Relaxed surfaces of Zn3Ge7P6 (I-43m)

Miller indices refer to the conventional cell with roughly a = 11.0 Å. A slab's termination, or an adsorbate's site, needn't be the most stable one. Unless it was free, the lattice is the bulk crystal's, which may come from another functional.

A (211) slab (42 Ge, 36 P and 18 Zn atoms), relaxed in r2SCAN with the first 32 atoms held:
96
Lattice="9.5033 0 0 0 15.5188 0 0 0 26.3089" pbc="T T F"
P 2.383 3.889 11.45
P 2.383 11.629 11.45
P 2.337 0 11.5
Zn 4.752 3.88 11.488
Ge 2.476 7.759 11.488
Ge 4.954 7.759 11.488
Zn 4.752 11.639 11.488
Ge 4.684 0 11.679
Zn 7.919 1.94 12.608
P 5.551 1.968 12.636
P 5.567 5.791 12.625
Ge 7.892 5.786 12.628
P 5.567 9.728 12.625
Ge 7.892 9.733 12.628
P 5.551 13.55 12.636
Zn 7.919 13.579 12.608
Ge 1.516 4.045 13.633
Ge 1.516 11.474 13.633
Ge 1.556 0 13.689
P 8.735 0 13.695
P 8.672 3.889 13.723
P 8.672 11.629 13.723
Ge 1.611 7.759 13.767
Ge 8.678 7.759 13.823
Ge 2.342 2.022 14.801
Ge 4.779 1.974 14.829
Zn 4.752 5.82 14.848
Zn 4.752 9.699 14.848
Ge 2.342 13.497 14.801
Ge 4.779 13.545 14.829
P 2.383 5.858 14.859
P 2.383 9.661 14.859
Ge 1.522 7.534 6.787
Ge 8.622 14.853 6.794
P 8.602 12.408 6.938
P 8.552 4.587 7
P 8.619 6.876 6.998
Zn 1.204 3.887 7.513
Zn 1.204 11.644 7.482
Ge 4.833 1.996 7.643
Ge 1.376 15.485 7.596
P 2.398 1.948 8.077
P 2.43 5.781 8.141
P 2.191 9.612 8.05
P 2.485 13.514 8.133
Zn 4.463 9.683 8.518
Zn 4.677 5.74 8.606
Ge 4.672 13.63 8.637
Ge 7.844 3.847 9.137
Ge 7.967 7.674 9.116
Ge 7.965 11.909 9.113
P 5.506 3.722 9.231
P 5.608 7.769 9.219
P 5.57 11.643 9.184
Ge 7.997 15.514 9.192
Ge 5.542 0.249 9.312
Ge 8.675 9.772 10.247
P 8.716 1.947 10.297
Ge 1.626 5.784 10.33
Ge 1.608 9.727 10.324
Zn 1.572 1.954 10.367
Ge 8.683 5.762 10.393
Zn 1.555 13.568 10.445
P 8.708 13.669 10.447
Ge 8.141 0.016 15.932
P 5.57 3.839 15.926
P 5.446 7.786 15.884
P 5.563 11.664 15.921
Ge 5.624 0.001 16.046
Zn 7.933 3.841 15.953
Zn 7.914 11.706 15.955
Ge 7.725 7.759 16.115
P 8.961 1.967 17.007
P 8.952 13.563 16.997
Ge 1.829 1.924 17.208
Zn 2.148 5.792 17.194
Zn 2.165 9.681 17.193
Ge 1.815 13.6 17.204
P 8.022 5.807 17.4
P 8.057 9.647 17.491
Ge 4.705 7.658 18.089
Ge 4.708 11.898 18.127
Ge 4.779 3.679 18.167
P 2.451 3.844 18.416
P 2.45 7.74 18.437
P 2.414 11.661 18.402
Ge 4.712 15.517 18.357
Ge 2.258 -0.001 18.709
Zn 7.482 1.881 18.668
Ge 5.907 9.757 18.746
Zn 7.472 13.625 18.658
Ge 6.092 5.741 18.858
P 5.466 1.896 19.583
Ge 7.865 8.604 19.574
P 5.459 13.597 19.584
Ge 8.467 6.082 19.763

A (110) slab (28 Ge, 24 P and 12 Zn atoms), relaxed in r2SCAN with the first 32 atoms held:
64
Lattice="9.5033 0 0 -3.1678 8.9598 0 0 0 27.7663" pbc="T T F"
Ge 2.476 0 11.015
Ge 4.954 0 11.015
Ge -0.825 2.335 11.015
Ge 1.611 2.279 11.015
P 5.505 4.491 11.015
Ge -1.651 4.671 11.015
P 2.399 6.687 11.015
Ge 4.724 6.681 11.015
P 2.383 3.371 12.917
P 5.567 1.136 12.983
Ge 7.892 1.14 12.989
Zn 4.752 3.36 12.955
P -0.784 5.628 12.983
Zn 1.584 5.6 12.955
Ge -1.556 7.82 12.989
Ge 5.51 7.792 13.037
Ge 1.516 2.144 14.729
Zn 4.752 0 14.895
P 8.672 2.234 14.885
P 5.551 4.441 14.905
Zn -1.584 4.48 14.895
P 2.337 6.714 14.905
P -0.784 8.921 14.885
Ge 4.684 6.624 15.06
P 5.551 1.148 16.806
Zn 7.919 1.12 16.835
Ge 2.342 3.313 16.752
Ge 4.779 3.34 16.801
P -0.768 5.616 16.806
Ge 1.556 5.619 16.801
Zn -1.584 7.84 16.835
P 5.551 7.851 16.873
P 5.391 4.302 6.833
P 2.259 6.517 6.833
P 8.673 2.165 7.05
P -0.85 8.899 7.05
Ge 4.417 6.246 7.379
Zn 7.592 4.25 7.547
Zn 1.476 8.575 7.547
Ge 1.354 1.915 7.712
P 5.571 1.148 9.039
Ge 7.907 1.122 9.022
Zn 4.802 3.399 8.986
P -0.774 5.635 9.039
Zn 1.604 5.66 8.986
Ge -1.578 7.829 9.022
Ge 5.496 7.773 8.977
P 2.414 3.414 9.116
P 2.351 0.035 18.764
Ge 4.674 0.184 18.768
P -0.751 2.229 18.764
Ge 1.58 2.234 18.824
Ge -1.384 4.468 18.768
Ge 5.647 4.526 18.795
Ge 2.384 6.832 18.795
Ge 4.832 6.834 18.87
Zn 7.723 0.838 20.306
Zn -1.784 7.56 20.306
Ge 4.537 3.079 20.378
Ge 1.391 5.304 20.378
P 5.436 1.041 20.821
P -0.831 5.472 20.821
P 5.485 7.757 20.856
Ge 2.2 3.112 21.152

A (211) slab (42 Ge, 36 P and 18 Zn atoms), relaxed in r2SCAN with the first 40 atoms held:
96
Lattice="9.5033 0 0 0 15.5188 0 0 0 27.3796" pbc="T T F"
P 2.383 3.889 11.45
P 2.383 11.629 11.45
P 2.337 0 11.5
Zn 4.752 3.88 11.488
Ge 2.476 7.759 11.488
Ge 4.954 7.759 11.488
Zn 4.752 11.639 11.488
Ge 4.684 0 11.679
Zn 7.919 1.94 12.608
P 5.551 1.968 12.636
P 5.567 5.791 12.625
Ge 7.892 5.786 12.628
P 5.567 9.728 12.625
Ge 7.892 9.733 12.628
P 5.551 13.55 12.636
Zn 7.919 13.579 12.608
Ge 1.516 4.045 13.633
Ge 1.516 11.474 13.633
Ge 1.556 0 13.689
P 8.735 0 13.695
P 8.672 3.889 13.723
P 8.672 11.629 13.723
Ge 1.611 7.759 13.767
Ge 8.678 7.759 13.823
Ge 2.342 2.022 14.801
Ge 4.779 1.974 14.829
Zn 4.752 5.82 14.848
Zn 4.752 9.699 14.848
Ge 2.342 13.497 14.801
Ge 4.779 13.545 14.829
P 2.383 5.858 14.859
P 2.383 9.661 14.859
P 5.551 3.87 15.93
P 5.551 11.649 15.93
Ge 5.644 0 15.968
Ge 8.122 0 15.968
Zn 7.919 3.88 15.968
P 5.505 7.759 15.98
Zn 7.919 11.639 15.968
Ge 7.852 7.759 16.159
Ge 8.576 14.819 6.801
P 8.596 12.396 6.935
P 8.68 8.396 7.098
Ge 1.28 7.865 7.429
Zn 1.242 11.798 7.479
Ge 1.38 15.261 7.598
Ge 4.992 13.528 7.664
Zn 0.839 3.79 7.819
P 2.281 1.892 8.043
P 2.416 9.796 8.045
P 2.165 5.768 8.105
P 2.655 13.504 8.186
Ge 4.554 1.871 8.477
Zn 4.48 5.762 8.533
Zn 4.704 9.793 8.558
Ge 8.089 3.641 8.985
P 5.61 3.806 9.064
Ge 7.917 11.883 9.114
P 5.543 7.722 9.185
Ge 7.901 7.704 9.162
P 5.57 11.791 9.229
Ge 7.99 15.459 9.214
Ge 5.524 15.316 9.317
Ge 8.614 5.671 10.321
Ge 1.591 9.731 10.319
Ge 8.636 9.788 10.274
Zn 1.541 1.936 10.446
P 8.69 1.855 10.371
Ge 1.552 5.791 10.41
Zn 1.582 13.575 10.389
P 8.726 13.625 10.448
P 8.841 9.653 16.942
P 8.967 1.981 17.001
P 8.817 13.595 16.998
Zn 1.707 9.493 17.114
Ge 1.842 1.902 17.225
Zn 2.206 5.824 17.227
Ge 1.624 13.623 17.153
P 8.131 5.869 17.529
Ge 4.775 3.654 18.166
Ge 4.809 7.947 18.208
P 1.961 11.572 18.246
Ge 4.781 11.711 18.304
Ge 4.812 15.431 18.3
P 2.458 3.841 18.409
P 2.524 7.759 18.433
Zn 7.502 1.867 18.674
Ge 2.338 15.457 18.675
Ge 6.021 5.797 18.829
Zn 7.884 12.972 19.021
Ge 8.156 9.975 19.093
P 5.471 1.859 19.55
P 5.639 13.542 19.467
Ge 8.048 6.969 19.619
Ge 5.598 9.793 19.768
P 0.241 11.566 19.815

A (321) slab (56 Ge, 48 P and 24 Zn atoms), relaxed in r2SCAN with the first 48 atoms held:
128
Lattice="9.5033 0 0 -3.1678 23.7053 0 0 0 25.6715" pbc="T T F"
P 2.383 1.287 10.663
Zn 4.752 1.27 10.698
Ge 1.611 7.233 10.686
Ge -0.825 7.286 10.667
Ge -1.556 13.115 10.737
P 2.383 19.016 10.72
Zn 4.752 19.049 10.698
Ge 5.51 13.105 10.792
Ge -1.651 16.788 11.307
Ge 2.476 5.08 11.432
Ge 4.954 5.08 11.432
P -0.784 11.042 11.449
Zn 1.584 11.006 11.432
P 5.505 16.924 11.424
Zn 4.752 22.859 11.432
P 2.383 22.881 11.464
P 2.383 8.887 12.125
Ge -1.611 20.75 12.126
P 5.567 20.748 12.133
P 5.567 2.932 12.176
Ge 7.892 2.926 12.178
Zn 4.752 8.889 12.165
P -0.784 14.776 12.168
Zn 1.584 14.816 12.165
Ge 1.516 1.027 12.836
Ge -0.825 18.554 12.836
P 8.672 0.857 12.894
P 5.567 6.798 12.92
Ge 7.892 6.802 12.924
P 2.337 12.697 12.909
Ge 1.611 18.596 12.872
Ge 4.684 12.663 13.086
Zn 7.919 10.583 13.631
P 2.383 16.526 13.595
Zn 4.752 16.509 13.631
Ge -0.825 22.525 13.6
Ge 1.611 22.472 13.618
Ge 1.611 4.649 13.67
Ge 8.678 4.638 13.724
P 5.551 10.55 13.653
Ge 1.516 8.322 14.239
Zn 4.752 2.54 14.364
P 2.383 2.575 14.382
P -0.831 8.458 14.357
Zn -1.584 14.393 14.364
P 5.551 14.415 14.397
Ge 2.476 20.319 14.364
Ge 4.954 20.319 14.364
P 8.02 8.118 6.755
Ge 7.082 11.743 7.029
P 2.24 18.866 7.101
P 2.44 0.796 7.193
Ge 0.141 6.5 7.153
Ge 4.966 21.736 7.301
Ge 5.073 15.644 7.41
Ge 1.274 23.464 7.511
P 2.478 3.004 7.559
Ge 4.317 18.093 7.58
P -0.963 9.925 7.779
Ge 2.581 21.18 7.908
Ge -2.018 15.682 8.049
Zn 4.623 3.537 8.23
Zn 1.337 9.854 8.314
Ge -0.98 13.454 8.343
P 5.707 1.494 8.413
P 2.087 7.672 8.428
P 5.583 19.736 8.466
Ge 7.922 1.413 8.816
Zn 4.451 7.527 8.812
Ge 1.518 13.579 8.76
Zn -1.718 19.371 8.919
Ge 7.96 5.611 9.022
Ge 5.064 11.5 9.003
P 5.566 5.474 9.13
P 2.596 11.59 9.117
P -0.799 17.284 9.125
Zn 1.581 17.538 9.078
P 5.623 23.097 9.166
Zn -1.518 23.341 9.2
Ge 1.717 3.307 9.808
Ge 8.752 3.429 9.881
P 5.433 9.364 9.926
Ge 4.754 15.274 9.929
P 2.366 15.396 9.878
P -0.763 21.21 9.938
Ge 7.783 9.453 9.982
Ge 1.576 21.126 10.173
P 5.575 0.419 14.99
P -0.63 12.321 14.962
Zn 7.931 0.544 15.12
P 2.433 6.318 15.059
Ge 1.7 12.354 15.149
P 5.618 18.19 15.099
Zn 4.802 6.483 15.166
Ge -1.546 18.305 15.156
P 5.543 4.33 15.738
P -0.712 16.166 15.665
P 5.736 22.105 15.704
Ge 4.713 9.894 15.805
Ge 2.262 10.061 15.848
Ge 1.651 16.226 15.866
Ge -1.406 22.012 15.947
Ge 7.854 4.206 16.043
Zn 7.851 7.968 16.603
Ge 4.596 14.188 16.638
Ge 1.558 19.909 16.621
Zn 1.512 2.069 16.73
Ge 5.68 11.969 16.716
P 8.422 2.087 16.829
P 5.527 8.024 16.75
Ge -1.438 11.502 16.911
Ge 2.133 14.008 16.966
Zn 4.523 17.429 17.042
Ge -0.884 19.831 16.972
Zn 1.502 5.419 17.064
Ge 1.59 23.688 17.17
P -0.75 5.886 17.336
Zn 4.242 21.745 17.328
Zn -2.107 15.852 17.375
P 2.279 17.83 17.438
P -0.768 23.687 17.42
Ge 4.731 3.266 17.592
Ge 1.172 8.784 17.714
P 2.586 3.69 18.153
P -0.853 9.768 18.214
P 2.205 21.59 18.177
P 5.403 15.624 18.272
Ge 6.45 1.643 18.457

A (321) slab (56 Ge, 48 P and 24 Zn atoms), relaxed in r2SCAN with the first 48 atoms held:
128
Lattice="9.5033 0 0 -3.1678 23.7053 0 0 0 25.6715" pbc="T T F"
P 2.383 1.287 10.663
Zn 4.752 1.27 10.698
Ge 1.611 7.233 10.686
Ge -0.825 7.286 10.667
Ge -1.556 13.115 10.737
P 2.383 19.016 10.72
Zn 4.752 19.049 10.698
Ge 5.51 13.105 10.792
Ge -1.651 16.788 11.307
Ge 2.476 5.08 11.432
Ge 4.954 5.08 11.432
P -0.784 11.042 11.449
Zn 1.584 11.006 11.432
P 5.505 16.924 11.424
Zn 4.752 22.859 11.432
P 2.383 22.881 11.464
P 2.383 8.887 12.125
Ge -1.611 20.75 12.126
P 5.567 20.748 12.133
P 5.567 2.932 12.176
Ge 7.892 2.926 12.178
Zn 4.752 8.889 12.165
P -0.784 14.776 12.168
Zn 1.584 14.816 12.165
Ge 1.516 1.027 12.836
Ge -0.825 18.554 12.836
P 8.672 0.857 12.894
P 5.567 6.798 12.92
Ge 7.892 6.802 12.924
P 2.337 12.697 12.909
Ge 1.611 18.596 12.872
Ge 4.684 12.663 13.086
Zn 7.919 10.583 13.631
P 2.383 16.526 13.595
Zn 4.752 16.509 13.631
Ge -0.825 22.525 13.6
Ge 1.611 22.472 13.618
Ge 1.611 4.649 13.67
Ge 8.678 4.638 13.724
P 5.551 10.55 13.653
Ge 1.516 8.322 14.239
Zn 4.752 2.54 14.364
P 2.383 2.575 14.382
P -0.831 8.458 14.357
Zn -1.584 14.393 14.364
P 5.551 14.415 14.397
Ge 2.476 20.319 14.364
Ge 4.954 20.319 14.364
P 7.993 8.1 6.806
Ge 7.073 11.747 7.034
P 2.233 18.866 7.106
P 2.439 0.795 7.193
Ge 0.132 6.498 7.171
Ge 4.966 21.735 7.305
Ge 5.06 15.638 7.414
Ge 1.273 23.464 7.513
P 2.475 3.004 7.561
Ge 4.31 18.09 7.58
P -0.966 9.931 7.783
Ge 2.579 21.177 7.909
Ge -2.034 15.672 8.052
Zn 4.622 3.533 8.229
Zn 1.345 9.855 8.313
Ge -0.981 13.454 8.343
P 5.706 1.492 8.417
P 2.087 7.668 8.426
P 5.579 19.733 8.467
Ge 1.539 13.595 8.676
Ge 7.925 1.415 8.802
Zn 4.456 7.527 8.809
Zn -1.721 19.364 8.921
Ge 7.959 5.605 9.032
Ge 5.048 11.5 9.004
P 5.565 5.471 9.13
P 2.586 11.594 9.138
P -0.804 17.277 9.125
Zn 1.582 17.525 9.087
P 5.621 23.097 9.17
Zn -1.521 23.339 9.2
Ge 1.717 3.307 9.811
Ge 8.752 3.421 9.881
P 5.432 9.365 9.924
Ge 4.743 15.274 9.932
P 2.356 15.387 9.887
P -0.765 21.208 9.939
Ge 7.784 9.454 9.981
Ge 1.573 21.125 10.174
P 5.575 0.419 14.988
P -0.631 12.32 14.964
Zn 7.933 0.543 15.118
P 2.432 6.318 15.059
Ge 1.7 12.355 15.149
P 5.62 18.191 15.1
Zn 4.801 6.483 15.164
Ge -1.543 18.308 15.155
P 5.544 4.329 15.736
P -0.713 16.167 15.668
P 5.733 22.105 15.706
Ge 4.715 9.893 15.804
Ge 2.262 10.061 15.849
Ge 1.651 16.226 15.865
Ge -1.407 22.012 15.948
Ge 7.857 4.205 16.043
Zn 7.853 7.957 16.595
Ge 4.595 14.187 16.636
Ge 1.557 19.908 16.619
Zn 1.5 2.083 16.729
P 5.526 8.021 16.75
Ge 5.678 11.967 16.72
P 8.418 2.084 16.828
Ge -1.438 11.497 16.912
Ge 2.132 14.007 16.97
Zn 4.524 17.43 17.041
Ge -0.886 19.829 16.981
Zn 1.481 5.447 17.062
Ge 1.594 23.691 17.169
Zn 4.239 21.744 17.329
P -0.773 5.877 17.361
Zn -2.109 15.852 17.376
P 2.279 17.83 17.439
P -0.766 23.696 17.406
Ge 4.727 3.269 17.587
Ge 1.17 8.776 17.707
P 2.582 3.706 18.134
P -0.852 9.761 18.214
P 2.201 21.59 18.176
P 5.4 15.622 18.273
Ge 6.448 1.648 18.462

A (411) slab (56 Ge, 48 P and 24 Zn atoms), relaxed in r2SCAN with the first 47 atoms held:
128
Lattice="15.5188 0 0 -7.7594 16.4601 0 0 0 24.2793" pbc="T T F"
Zn 3.88 0.914 10.821
Zn 11.639 0.914 10.821
Ge -5.737 13.279 10.766
P -1.902 13.255 10.833
P 1.902 13.255 10.833
Ge 5.737 13.279 10.766
Ge 0 0.72 10.876
Ge 7.759 1.031 10.986
P 7.759 6.827 11.442
Ge 0 6.916 11.55
P 3.87 6.894 11.452
P 11.649 6.894 11.452
Ge 5.786 10.942 11.456
Ge 9.733 10.942 11.456
Zn -1.94 10.973 11.468
Zn 1.94 10.973 11.468
Ge 3.714 4.611 12.004
Ge 11.804 4.611 12.004
P 1.968 0.439 12.136
P 13.55 0.439 12.136
P 5.791 0.457 12.143
P 9.728 0.457 12.143
Ge 7.759 4.588 12.069
Ge 0 4.556 12.159
P -3.889 10.498 12.726
P 3.889 10.498 12.726
Ge 7.759 10.419 12.788
P 0 10.557 12.761
Zn -1.94 14.631 12.761
Zn 1.94 14.631 12.761
Ge -5.786 14.663 12.772
Ge 5.786 14.663 12.772
P -1.902 4.111 13.42
P 1.902 4.111 13.42
Ge 5.737 4.134 13.353
Ge 9.781 4.134 13.353
Zn -3.88 8.23 13.407
Zn 3.88 8.23 13.407
Ge 7.759 8.035 13.463
Ge 0 8.347 13.573
Ge 5.786 1.797 14.043
Ge 9.733 1.797 14.043
P 0 14.142 14.029
P -3.889 14.21 14.038
P 3.889 14.21 14.038
Zn 1.94 1.829 14.054
Zn 13.579 1.829 14.054
P 1.1 2.345 6.947
P 14.332 2.349 6.99
Ge 0.715 12.391 7.345
P 8.612 12.192 7.539
P -4.668 12.366 7.547
P 3.157 12.436 7.453
Ge -2.719 6.124 7.808
Ge 8.123 7.078 7.894
Zn 1.854 0.428 8.01
Zn 13.614 0.432 8.057
Ge 2.695 5.896 8.085
P 6.042 6.115 8.053
Ge 5.703 0.865 8.177
Ge 9.786 0.899 8.229
P 10.134 5.897 8.178
Ge 8 9.881 8.43
Zn -3.868 10.459 8.616
Zn 3.851 10.531 8.553
Ge 13.575 3.813 8.737
Ge 0.155 10.4 8.722
P -3.854 16.011 8.729
Ge 1.787 3.689 8.771
P 3.812 16.024 8.765
P 7.746 15.826 8.92
Ge -0.008 16.083 8.903
Zn 9.76 3.754 9.089
Zn 5.832 4.033 9.081
Ge 7.818 13.545 9.434
Ge -3.795 13.71 9.398
Ge 3.645 13.691 9.355
P -1.885 9.593 9.479
P 5.84 9.638 9.498
Ge 0.037 13.662 9.485
P 2.037 9.437 9.584
P 9.855 9.422 9.722
P 3.798 3.257 10.03
Ge -2.002 7.233 10.024
P 11.753 3.165 10.119
Ge 1.968 7.167 10.125
Zn 5.802 7.31 10.12
Ge -0.08 3.18 10.213
P 7.753 3.241 10.156
Zn 9.732 7.118 10.228
Ge 7.759 14.327 14.194
Ge -4.001 11.949 14.611
Ge -0.121 11.941 14.613
Ge 4.05 11.949 14.604
P 5.833 7.478 14.709
P 9.682 7.496 14.736
Ge 7.751 11.927 14.76
P 1.919 7.999 14.889
P -1.925 8.054 14.876
Zn -1.929 5.694 15.326
P 11.603 1.195 15.351
P 0.055 1.273 15.429
P 3.95 1.271 15.388
Zn 1.946 5.478 15.447
Ge 7.755 1.514 15.547
Ge 5.868 5.183 15.536
Ge 9.53 5.208 15.525
Zn 5.829 9.419 15.813
Zn 9.682 9.439 15.842
Zn -3.304 15.449 15.917
Ge 2.002 11.986 16.033
Zn 3.38 15.368 15.981
Ge 6.788 15.756 16.049
P 5.832 11.632 16.131
P 9.68 11.655 16.109
Ge -2.029 11.85 16.133
Ge -0.051 15.113 16.154
Ge 1.047 9.688 16.321
Ge 12.269 3.036 16.568
Ge -0.754 3.085 16.595
P 11.592 5.139 16.645
P 3.909 5.033 16.743
P -0.047 5.138 16.711
Ge 3.137 2.886 16.943
Ge 7.713 4.04 16.922
Ge -1.46 9.342 16.937
P -1.928 14.072 17.223
P 1.877 14.098 17.219

A (100) slab (28 Ge, 24 P and 12 Zn atoms), relaxed in r2SCAN with the first 24 atoms held:
64
Lattice="10.9734 0 0 0 10.9734 0 0 0 24.9847" pbc="T T F"
Zn 2.743 0 11.098
Zn 8.23 0 11.098
Zn 0 2.743 11.098
Ge 5.487 2.696 11.098
Ge 2.696 5.487 11.098
Ge 8.278 5.487 11.098
Zn 0 8.23 11.098
Ge 5.487 8.278 11.098
P 6.831 1.358 12.443
P 9.615 4.142 12.443
P 1.358 6.831 12.443
P 4.142 9.615 12.443
P 1.345 1.345 12.457
Ge 4.057 4.057 12.528
Ge 6.916 6.916 12.528
P 9.629 9.629 12.457
Ge 8.113 2.86 13.725
Ge 2.86 8.113 13.725
Ge 0 0 13.794
Zn 5.487 0 13.842
Zn 0 5.487 13.842
Ge 5.487 5.487 13.889
Ge 2.626 2.626 13.959
Ge 8.347 8.347 13.959
P 3.599 3.984 6.929
P 5.655 7.032 7.74
Ge 0.544 0.585 8.101
Ge 5.3 4.809 8.06
Ge 7.851 8.015 8.157
Ge 2.543 2.536 8.45
Ge 9.018 3.132 8.647
Ge 3.103 9.089 8.734
Zn 5.071 10.585 8.845
Zn 10.577 5.107 8.858
P 9.729 1.246 9.612
Ge 4.066 7.006 9.573
P 1.178 9.785 9.625
Ge 6.938 3.936 9.653
P 9.473 6.919 9.701
P 6.903 9.556 9.743
P 4.085 1.425 9.796
P 1.409 4.088 9.803
P 4.038 1.341 15.203
Ge 9.458 1.468 15.218
P 1.334 4.035 15.2
P 9.652 6.954 15.206
Ge 1.468 9.461 15.219
P 6.949 9.636 15.214
P 6.851 4.12 15.295
P 4.116 6.848 15.294
Zn 5.776 2.318 16.348
Zn 8.652 5.219 16.34
Zn 2.315 5.772 16.347
Zn 5.214 8.645 16.347
Ge 8.125 0 16.71
Ge 10.896 2.921 16.668
Ge 0.007 8.126 16.714
Ge 2.923 10.902 16.666
Ge 0.713 0.712 17.489
P 6.29 0.79 18.009
P 10.163 4.715 18.036
P 0.793 6.288 18.012
P 4.712 10.166 18.036
Ge 10.008 10.009 18.114

A (210) slab (70 Ge, 60 P and 30 Zn atoms), relaxed in r2SCAN:
160
Lattice="10.9734 0 0 0 24.5373 0 0 0 26.2515" pbc="T T F"
Ge 7.62 1.373 6.945
P 9.214 17.611 7.386
P 6.579 23.775 7.4
P 1.82 24.391 7.447
P 9.536 5.897 7.526
Ge 4.816 18.313 7.511
Ge 10.369 7.999 7.628
P 6.868 11.563 7.605
Ge 2.326 12.77 7.606
Ge 5.398 2.549 7.785
Zn 10.804 19.083 7.828
Ge 7.626 13.681 7.967
P 5.164 4.785 8.29
Ge 5.64 15.676 8.299
Ge 3.491 1.16 8.414
Zn 10.592 3.991 8.441
Zn 7.645 21.965 8.44
Ge 8.225 9.85 8.485
Ge 2.604 10.421 8.542
Zn 2.448 22.45 8.472
P 9.478 1.904 8.59
Zn 10.596 16.207 8.606
Ge 1.656 8.063 8.665
P 6.774 8.114 8.69
P 6.479 19.825 8.68
P 1.496 20.258 8.793
P 4.073 13.917 8.953
P 9.688 14.082 8.972
Zn 0.096 0.062 9.137
Ge 8.027 18.203 9.331
Ge 5.385 24.297 9.305
Ge 3.143 5.875 9.426
Ge 8.272 6.477 9.406
Ge 0.288 12.325 9.456
Ge 2.937 18.388 9.5
Zn 5.544 12.209 9.641
P 9.596 22.616 9.757
P 1.43 4.29 9.914
Ge 6.828 4.529 9.943
P 1.454 16.547 10.049
P 4.127 22.513 10.1
P 4.142 10.436 10.25
Ge 9.734 10.546 10.25
P 6.834 16.367 10.214
Ge 2.676 2.362 10.422
Ge 8.181 2.451 10.427
Ge 10.955 20.856 10.543
Ge 0.141 8.589 10.729
Zn 5.57 8.594 10.677
Zn 5.513 20.677 10.684
Zn 2.792 14.696 10.781
Zn 8.317 14.697 10.915
Ge 6.87 0.487 11.122
P 1.301 0.632 11.169
Ge 9.529 18.947 11.175
P 4.201 6.772 11.33
P 9.686 6.824 11.269
P 1.34 12.943 11.442
P 4.141 18.939 11.427
P 6.897 12.893 11.454
Zn 0.019 4.92 11.771
Ge 8.394 23.138 11.763
Ge 2.823 23.458 11.8
Ge 5.525 4.972 11.944
Ge 0.055 17.151 11.881
Ge 2.654 11.078 11.971
Zn 5.524 17.126 12.03
P 9.571 3.066 12.241
Ge 8.218 11.107 12.182
Ge 4.08 3.039 12.348
P 6.916 21.417 12.436
Ge 1.405 21.534 12.435
P 6.919 9.177 12.537
P 1.387 9.2 12.609
P 4.156 15.302 12.589
P 9.703 15.371 12.655
Ge 5.519 1.192 13.019
Zn 10.932 1.253 12.965
Zn 2.763 7.361 13.126
Zn 8.328 7.361 13.126
Ge 2.756 19.63 13.126
Ge 8.246 19.63 13.126
Ge 5.519 13.53 13.233
Zn 10.932 13.469 13.286
P 1.387 5.523 13.642
P 9.703 23.889 13.596
P 6.919 5.545 13.715
P 4.156 23.957 13.663
Ge 1.405 17.725 13.816
P 6.916 17.843 13.816
Ge 4.08 11.684 13.903
P 9.571 11.656 14.011
Ge 8.218 3.616 14.07
Zn 5.524 22.133 14.221
Ge 2.654 3.645 14.28
Ge 5.525 9.75 14.307
Ge 0.055 22.109 14.371
Zn 0.019 9.802 14.481
Ge 2.823 15.801 14.452
Ge 8.394 16.121 14.488
P 1.34 1.779 14.81
P 6.897 1.83 14.798
P 4.141 20.321 14.825
P 4.201 7.951 14.921
P 9.686 7.898 14.982
P 1.301 14.09 15.082
Ge 6.87 14.235 15.13
Ge 9.529 20.313 15.076
Zn 8.317 0.026 15.337
Zn 2.792 0.026 15.47
Ge 0.141 6.133 15.523
Zn 5.57 6.128 15.574
Zn 5.513 18.583 15.567
Ge 10.955 18.404 15.708
Ge 8.181 12.271 15.825
Ge 2.676 12.36 15.829
Ge 9.734 4.177 16.002
P 4.142 4.287 16.002
P 6.834 22.893 16.037
P 4.127 16.747 16.151
P 1.454 22.713 16.202
Ge 6.828 10.193 16.309
P 1.43 10.432 16.337
P 9.596 16.644 16.494
Zn 5.544 2.514 16.61
Ge 0.288 2.398 16.795
Ge 8.272 8.245 16.846
Ge 3.143 8.847 16.826
Ge 2.937 20.872 16.751
Ge 5.385 14.963 16.946
Ge 8.027 21.057 16.92
Zn 0.096 14.66 17.114
P 9.688 0.64 17.279
P 4.073 0.805 17.299
P 1.496 19.002 17.459
P 6.774 6.608 17.561
Ge 1.656 6.659 17.587
P 6.479 19.434 17.572
Zn 10.596 23.053 17.645
Ge 2.604 4.301 17.709
P 9.478 12.819 17.661
Ge 8.225 4.872 17.767
Zn 10.592 10.732 17.811
Ge 3.491 13.563 17.837
Zn 2.448 16.81 17.78
Zn 7.645 17.294 17.812
P 5.164 9.937 17.961
Ge 5.64 23.583 17.952
Ge 7.626 1.041 18.284
Zn 10.804 20.177 18.423
Ge 5.398 12.173 18.467
Ge 2.326 1.952 18.646
P 6.868 3.159 18.647
Ge 10.369 6.724 18.623
P 9.536 8.826 18.726
Ge 4.816 20.947 18.74
P 1.82 14.869 18.804
P 6.579 15.485 18.852
P 9.214 21.649 18.866
Ge 7.62 13.349 19.307
